Relaxed point defects in Ti2GeSi (P21/m)

Each is one defect in a periodic cell, named by the atoms that it adds and removes. Nearby atoms may have rearranged, and its site needn't be the most stable one. Unless it was free, the lattice is the bulk crystal's, which may come from another functional.

W in place of one Ti atom (Ge16Si16Ti31W), relaxed in r2SCAN:
64
Lattice="5.0237 -7.3502 6.6156 -10.0475 0 -13.2312 0.0325 0 -13.2468" pbc="T T T"
Ge -9.21 -0.907 -23.507
Si -8.226 -0.916 -20.144
Si -6.798 -2.756 -19.578
W -4.359 -6.431 -18.825
Ti -4.362 -2.769 -18.756
Ti -6.821 -4.595 -17.798
Ti -6.83 -0.918 -17.794
Ge -4.187 -4.606 -16.892
Ge -9.221 -0.913 -16.881
Ge -4.183 -0.922 -16.887
Ge -5.824 -2.751 -16.214
Ti -3.165 -6.431 -15.318
Ti -3.168 -2.76 -15.314
Ti -5.637 -4.589 -14.35
Ti -5.648 -0.91 -14.336
Si -3.202 -4.596 -13.529
Si -8.23 -0.922 -13.516
Si -3.2 -0.92 -13.527
Si -1.771 -6.431 -12.96
Si -1.774 -2.757 -12.962
Si -6.813 -2.759 -12.945
Ti -4.378 -6.431 -12.141
Ti 0.664 -6.431 -12.138
Ti -4.375 -2.755 -12.132
Ti 0.661 -2.743 -12.141
Ti -6.847 -4.599 -11.168
Ti -1.806 -4.595 -11.178
Ti -6.848 -0.917 -11.164
Ti -1.797 -0.917 -11.182
Ge -4.197 -4.6 -10.266
Ge 0.84 -4.591 -10.271
Ge -4.196 -0.925 -10.259
Ge -0.795 -6.431 -9.601
Ge -5.832 -2.762 -9.592
Ge -0.8 -2.762 -9.598
Ti -3.193 -6.431 -8.673
Ti 1.862 -6.431 -8.693
Ti -3.192 -2.766 -8.678
Ti 1.856 -2.752 -8.699
Ti -5.649 -4.603 -7.707
Ti -0.625 -4.602 -7.721
Ti -5.656 -0.92 -7.722
Ti -0.614 -0.923 -7.734
Si -3.206 -4.59 -6.901
Si 1.823 -4.593 -6.911
Si -3.221 -0.92 -6.9
Si -1.788 -6.431 -6.329
Si 3.254 -6.431 -6.341
Si -1.789 -2.754 -6.329
Ti 0.655 -6.431 -5.507
Ti 0.649 -2.758 -5.517
Ti -1.823 -0.914 -4.552
Ti -1.824 -4.595 -4.549
Ge 0.828 -4.587 -3.643
Ge -0.804 -6.431 -2.975
Ge 4.222 -6.431 -2.967
Ge -0.808 -2.751 -2.977
Ti 1.829 -6.431 -2.072
Ti 1.832 -2.747 -2.063
Ti -0.632 -4.592 -1.106
Ti -0.625 -0.909 -1.091
Si 1.802 -4.593 -0.285
Si 3.235 -6.431 0.273
Ge 4.215 -6.431 3.636

W in place of one Ge atom (Ge15Si16Ti32W), relaxed in r2SCAN:
64
Lattice="5.0237 -7.3502 6.6156 -10.0475 0 -13.2312 0.0325 0 -13.2468" pbc="T T T"
Ge -9.238 -0.95 -23.511
Si -8.225 -0.957 -20.162
Si -6.834 -2.814 -19.544
Ti -4.378 -2.76 -18.764
Ti -4.375 -6.431 -18.741
Ti -6.811 -0.872 -17.874
Ti -6.87 -4.596 -17.747
Ge -4.214 -4.562 -16.895
Ge -9.196 -0.889 -16.906
Ge -4.175 -0.894 -16.923
Ge -5.82 -2.712 -16.24
Ti -3.249 -6.431 -15.382
Ti -3.171 -2.712 -15.32
Ti -5.639 -4.55 -14.36
Ti -5.644 -0.896 -14.347
Si -3.202 -4.555 -13.546
Si -8.246 -0.898 -13.494
Si -3.228 -0.893 -13.512
Si -1.691 -6.431 -13.205
Si -6.808 -2.716 -12.913
Si -1.81 -2.699 -12.929
Ti -4.331 -6.431 -12.185
Ti 0.669 -6.431 -12.237
Ti 0.646 -2.753 -12.149
Ti -4.377 -2.741 -12.113
Ti -1.787 -4.641 -11.259
Ti -6.839 -4.625 -11.19
Ti -1.846 -0.917 -11.132
Ti -6.827 -0.842 -11.055
Ge -4.172 -4.624 -10.291
Ge 0.849 -4.619 -10.307
Ge -4.257 -0.91 -10.196
Ge -0.787 -6.431 -9.635
Ge -5.83 -2.841 -9.639
Ge -0.796 -2.801 -9.625
Ti -3.169 -6.431 -8.685
Ti 1.859 -6.431 -8.694
Ti -3.167 -2.813 -8.692
Ti 1.853 -2.8 -8.704
Ti -5.657 -4.625 -7.716
Ti -0.62 -4.616 -7.731
Ti -5.608 -1.171 -7.71
Ti -0.615 -0.962 -7.745
Si -3.223 -4.615 -6.879
Si 1.796 -4.62 -6.897
Si -3.175 -0.949 -6.923
Si -1.784 -6.431 -6.3
Si 3.243 -6.431 -6.312
Si -1.785 -2.797 -6.298
Ti 0.644 -6.431 -5.467
Ti 0.647 -2.772 -5.498
Ti -1.816 -0.888 -4.574
Ti -1.804 -4.671 -4.439
Ge 0.767 -4.603 -3.58
Ge 4.211 -6.431 -2.979
Ge -0.807 -2.672 -3.024
W -0.809 -6.431 -2.596
Ti 1.836 -6.431 -2.108
Ti 1.857 -2.7 -2.076
Ti -0.585 -4.342 -1.095
Ti -0.634 -0.888 -1.1
Si 1.849 -4.563 -0.308
Si 3.261 -6.431 0.238
Ge 4.226 -6.431 3.625

W in place of one Si atom (Ge16Si15Ti32W), relaxed in r2SCAN:
64
Lattice="5.0237 -7.3502 6.6156 -10.0475 0 -13.2312 0.0325 0 -13.2468" pbc="T T T"
Ge -9.183 -0.907 -23.527
Si -8.226 -0.908 -20.128
Si -6.79 -2.736 -19.561
Ti -4.327 -6.431 -18.785
Ti -4.357 -2.738 -18.754
Ti -6.832 -4.618 -17.807
Ti -6.842 -0.894 -17.753
Ge -4.159 -4.606 -16.911
Ge -9.247 -0.932 -16.872
Ge -4.218 -0.91 -16.859
Ge -5.831 -2.818 -16.274
Ti -3.168 -6.431 -15.303
Ti -3.171 -2.775 -15.313
Ti -5.612 -1.151 -14.374
Ti -5.64 -4.621 -14.348
Si -3.202 -4.605 -13.512
Si -8.229 -0.946 -13.528
Si -3.179 -0.937 -13.515
Si -1.772 -6.431 -12.931
Si -6.833 -2.823 -12.927
Si -1.767 -2.777 -12.946
Ti -4.388 -6.431 -12.12
Ti 0.651 -6.431 -12.118
Ti -4.379 -2.774 -12.121
Ti 0.666 -2.775 -12.138
Ti -6.83 -0.866 -11.243
Ti -1.809 -0.895 -11.192
Ti -6.877 -4.614 -11.139
Ti -1.818 -4.619 -11.137
Ge -4.223 -4.58 -10.256
Ge 0.805 -4.603 -10.243
Ge -4.201 -0.931 -10.244
Ge -0.807 -2.695 -9.658
Ge -5.85 -2.74 -9.604
Ge -0.857 -6.431 -9.405
Ti -3.286 -6.431 -8.691
Ti 1.81 -6.431 -8.659
Ti -3.186 -2.719 -8.688
Ti 1.853 -2.738 -8.698
Ti -0.588 -4.362 -7.759
Ti -5.656 -4.566 -7.724
Ti -5.664 -0.906 -7.716
Ti -0.617 -0.892 -7.732
Si -3.205 -4.567 -6.913
Si 1.845 -4.576 -6.9
Si -3.236 -0.89 -6.898
W -1.534 -6.431 -6.599
Si 3.282 -6.431 -6.379
Si -1.81 -2.69 -6.311
Ti 0.644 -2.738 -5.505
Ti 0.737 -6.431 -5.448
Ti -1.806 -4.647 -4.628
Ti -1.853 -0.899 -4.524
Ge 0.823 -4.581 -3.628
Ge -0.809 -6.431 -2.981
Ge 4.245 -6.431 -3.002
Ge -0.826 -2.773 -2.988
Ti 1.848 -6.431 -2.083
Ti 1.838 -2.794 -2.073
Ti -0.64 -4.606 -1.1
Ti -0.632 -0.946 -1.108
Si 1.788 -4.623 -0.282
Si 3.233 -6.431 0.298
Ge 4.182 -6.431 3.672
